Relaxed structures: Cd0.25Mg0.75S0.8125Se0.1875/GaP0.6875Sb0.3125 on Ge(110)

Each layer is strained to the substrate's lattice, and an alloy is one quasirandom cell.

Bulk Cd0.25Mg0.75S0.8125Se0.1875, strained in its (110) plane (4 Cd, 12 Mg, 13 S and 3 Se atoms), relaxed in r2SCAN+rVV10:
32
Lattice="7.9903 0 0 0 11.3 0 0 0 8.2739" pbc="T T T"
Cd 7.988 0.025 1.026
Se 2.032 4.236 1.012
Cd 7.92 5.788 1.033
S 6.02 9.732 1.048
S 5.953 4.184 1.053
Mg 4.071 5.724 1.094
S 1.97 9.739 1.058
Cd 3.996 11.248 1.071
Mg 5.994 2.854 3.109
S 4.008 7.061 3.135
Mg 1.997 8.455 3.146
Mg 5.994 8.489 3.15
S 4.07 1.362 3.165
S 7.911 1.369 3.164
Cd 1.993 2.792 3.185
S 7.977 7.097 3.194
S 6.012 4.229 5.15
Mg 4.002 5.621 5.114
S 1.975 9.877 5.146
Mg 3.998 11.222 5.113
Mg 7.984 0.002 5.17
S 1.978 4.287 5.223
Mg 7.982 5.677 5.169
S 6.013 9.878 5.151
S 7.984 7.112 7.147
Se 4.009 1.402 7.171
S 7.974 1.417 7.173
Mg 1.94 2.849 7.178
Mg 6.048 2.912 7.233
Se 4.012 7.062 7.21
Mg 1.955 8.54 7.201
Mg 6.047 8.556 7.19

A superlattice of the two layers (8 Cd, 32 Ga, 24 Mg, 22 P, 26 S, 10 Sb and 6 Se atoms), relaxed in r2SCAN:
128
Lattice="7.9903 0 0 0 11.3 0 0 0 32.51" pbc="T T T"
Cd 3.998 0.034 0.816
Se 2.024 4.113 1.048
Cd 7.907 5.706 0.963
S 5.963 4.03 1.083
S 2.023 9.66 1.111
S 5.961 9.654 1.131
Cd 7.984 11.2 1.134
Mg 4.085 5.512 1.352
S 4.075 1.169 3.135
Mg 5.996 2.655 3.148
Cd 1.999 2.592 3.203
S 7.979 6.944 3.204
Mg 1.994 8.315 3.181
Mg 5.992 8.325 3.199
S 7.911 1.2 3.313
S 4.001 6.929 3.297
Mg 4.002 11.067 5.117
S 1.97 4.131 5.229
S 6.008 4.071 5.167
Mg 4.005 5.451 5.226
Mg 7.969 5.528 5.186
S 1.979 9.715 5.2
S 6.006 9.708 5.202
Mg 7.977 11.12 5.283
Se 4.007 1.247 7.185
S 7.966 1.272 7.245
Mg 1.936 2.685 7.178
Mg 6.039 2.76 7.249
S 7.981 6.94 7.189
Mg 6.035 8.374 7.229
Se 4.003 6.89 7.305
Mg 1.953 8.372 7.253
Se 2.035 4.051 9.307
S 6.017 9.6 9.319
S 5.96 4.009 9.365
Mg 4.072 5.528 9.434
Cd 7.933 5.616 9.362
S 1.974 9.601 9.366
Cd 3.997 11.126 9.397
Cd 7.989 11.186 9.374
Mg 5.999 2.698 11.43
S 4.006 6.907 11.443
Mg 1.999 8.315 11.437
Mg 5.992 8.326 11.374
S 4.079 1.205 11.527
S 7.909 1.216 11.52
Cd 1.995 2.626 11.494
S 7.981 6.946 11.529
S 6.021 4.093 13.443
Mg 4.004 5.451 13.4
S 1.976 9.733 13.439
S 6.01 9.728 13.351
S 1.979 4.146 13.51
Mg 0.001 5.528 13.515
Mg 3.998 11.09 13.507
Mg 7.983 11.153 13.529
Mg 6.064 8.284 15.284
S 0.03 1.326 15.523
Mg 6.059 2.812 15.543
Se 3.951 6.91 15.494
Mg 1.932 8.491 15.542
Se 3.969 1.34 15.57
Mg 1.934 2.853 15.56
S 0.046 6.891 15.588
Sb 6.002 9.968 17.414
P 6.004 4.346 17.549
Ga 0.108 0.151 17.625
P 1.988 4.345 17.575
Ga 3.994 5.601 17.609
P 1.987 10.036 17.551
Ga 0.003 5.638 17.668
Ga 3.887 0.107 17.756
P 0.019 1.716 19.39
P 3.97 7.109 19.397
Ga 5.983 8.373 19.438
Ga 2.002 8.501 19.376
P 3.979 1.689 19.545
Ga 1.995 3.039 19.532
Ga 5.997 3.025 19.504
P 0.022 7.119 19.514
Ga 7.987 0.305 21.237
Ga 3.976 5.713 21.309
Sb 5.98 10.036 21.427
Ga 3.989 0.4 21.542
P 2.007 4.401 21.479
P 5.988 4.408 21.478
Ga 0.03 5.768 21.506
Sb 2.002 10.045 21.471
Sb 0.01 1.639 23.461
P 3.969 1.702 23.532
Ga 2.103 3.149 23.499
Ga 5.874 3.126 23.519
P 0.046 7.116 23.524
Sb 3.984 7.15 23.481
Ga 6.167 8.527 23.506
Ga 1.865 8.65 23.652
Ga 3.874 0.273 25.481
P 1.996 4.405 25.519
P 5.993 4.406 25.522
Ga 0.002 5.749 25.49
Ga 0.13 0.18 25.622
Ga 3.995 5.675 25.603
P 2.002 10.049 25.568
Sb 5.988 10.035 25.582
P 0.027 1.692 27.421
P 3.969 1.697 27.416
Ga 6.008 3 27.439
P 0.023 7.117 27.445
Ga 2.017 8.5 27.405
Ga 1.983 3.041 27.464
P 3.963 7.098 27.457
Ga 5.968 8.35 27.545
Ga 7.987 0.3 29.273
Ga 3.981 5.714 29.349
Ga 3.995 0.402 29.39
P 1.991 4.414 29.423
P 5.991 4.412 29.411
Ga 0.006 5.788 29.436
Sb 2.012 10.048 29.501
Sb 5.976 10.047 29.517
Ga 2.108 3.019 31.331
P 4.004 1.667 31.378
Ga 5.885 3.057 31.384
P 7.975 7.145 31.421
Sb 7.983 1.58 31.501
Sb 4.011 6.998 31.593
Ga 1.905 8.476 31.587
Ga 6.086 8.516 31.599
